Relaxed crystal structures

BiThTe (P4/nmm), relaxed in optB86b-vdW:
{"group": "P4/nmm", "origin": 2, "cell": {"a": 4.511, "c": 9.143}, "sites": [["Bi", "2a", 0.75, 0.25, 0], ["Th", "2c", 0.25, 0.25, 0.2747], ["Te", "2c", 0.25, 0.25, 0.6332]]}

Bi2TeI (R-3m), relaxed in optB86b-vdW:
{"group": "R-3m", "cell": {"a": 4.434, "c": 52.761}, "sites": [["Bi", "6c", 0, 0, 0.3175], ["Te", "6c", 0, 0, 0.065], ["Bi", "6c", 0, 0, 0.4308], ["I", "6c", 0, 0, 0.1972]]}

Li4Bi2Te (I4/mmm), relaxed in optB86b-vdW:
{"group": "I4/mmm", "cell": {"a": 4.558, "c": 16.046}, "sites": [["Te", "2a", 0, 0, 0], ["Bi", "4e", 0, 0, 0.263], ["Li", "8g", 0, 0.5, 0.1056]]}

Na4Bi2Te (I4/mmm), relaxed in optB86b-vdW:
{"group": "I4/mmm", "cell": {"a": 4.839, "c": 17.801}, "sites": [["Te", "2a", 0, 0, 0], ["Bi", "4e", 0, 0, 0.2553], ["Na", "8g", 0, 0.5, 0.11]]}

Na4Bi2Te (C2/m), relaxed in r2SCAN+rVV10:
{"group": "I2/m", "cell": {"a": 4.933, "b": 4.76, "c": 17.743, "beta": 87.5}, "sites": [["Te", "2a", 0, 0, 0], ["Bi", "4i", 0.0382, 0, 0.2612], ["Na", "4i", 0.4861, 0, 0.1053], ["Na", "4i", 0.5117, 0, 0.3887]]}

AcBiTe (P4/nmm), relaxed in optB86b-vdW:
{"group": "P4/nmm", "origin": 2, "cell": {"a": 4.582, "c": 9.948}, "sites": [["Bi", "2a", 0.75, 0.25, 0], ["Ac", "2c", 0.25, 0.25, 0.2854], ["Te", "2c", 0.25, 0.25, 0.6282]]}

Na5Bi4Te (Pmmm), relaxed in optB86b-vdW:
{"group": "Pmmm", "cell": {"a": 4.632, "b": 4.988, "c": 13.128}, "sites": [["Te", "1a", 0, 0, 0], ["Na", "2r", 0, 0.5, 0.1428], ["Na", "2s", 0.5, 0, 0.1538], ["Bi", "2q", 0, 0, 0.3533], ["Bi", "2t", 0.5, 0.5, 0.3258], ["Na", "1g", 0, 0.5, 0.5]]}

Na4Bi2Te (P4/mmm), relaxed in optB86b-vdW:
{"group": "P4/mmm", "cell": {"a": 4.833, "c": 8.939}, "sites": [["Te", "1a", 0, 0, 0], ["Na", "4i", 0, 0.5, 0.2225], ["Bi", "1b", 0, 0, 0.5], ["Bi", "1d", 0.5, 0.5, 0.5]]}

Li4Bi2Te (Fmmm), relaxed in optB86b-vdW:
{"group": "Fmmm", "cell": {"a": 6.556, "b": 6.51, "c": 16.543}, "sites": [["Te", "4a", 0, 0, 0], ["Bi", "8d", 0.25, 0, 0.25], ["Li", "16j", 0.25, 0.25, 0.102]]}

AcBiTe (I4/mmm), relaxed in optB86b-vdW:
{"group": "I4/mmm", "cell": {"a": 4.596, "c": 19.786}, "sites": [["Bi", "4c", 0, 0.5, 0], ["Ac", "4e", 0, 0, 0.1423], ["Te", "4e", 0, 0, 0.3141]]}

YBiTe (P4/nmm), relaxed in optB86b-vdW:
{"group": "P4/nmm", "origin": 2, "cell": {"a": 4.367, "c": 9.272}, "sites": [["Bi", "2a", 0.75, 0.25, 0], ["Y", "2c", 0.25, 0.25, 0.2841], ["Te", "2c", 0.25, 0.25, 0.6249]]}

AcBiTe (P21/m), relaxed in r2SCAN+rVV10:
{"group": "P2_1/m", "cell": {"a": 4.596, "b": 4.584, "c": 10.045, "beta": 89.83}, "sites": [["Bi", "2e", 0.7665, 0.25, 0.0012], ["Ac", "2e", 0.2532, 0.25, 0.2861], ["Te", "2e", 0.2485, 0.25, 0.6273]]}

YBiTe (P4/nmm), relaxed in PBE:
{"group": "P4/nmm", "origin": 2, "cell": {"a": 4.399, "c": 9.364}, "sites": [["Bi", "2a", 0.75, 0.25, 0], ["Y", "2c", 0.25, 0.25, 0.2852], ["Te", "2c", 0.25, 0.25, 0.6245]]}
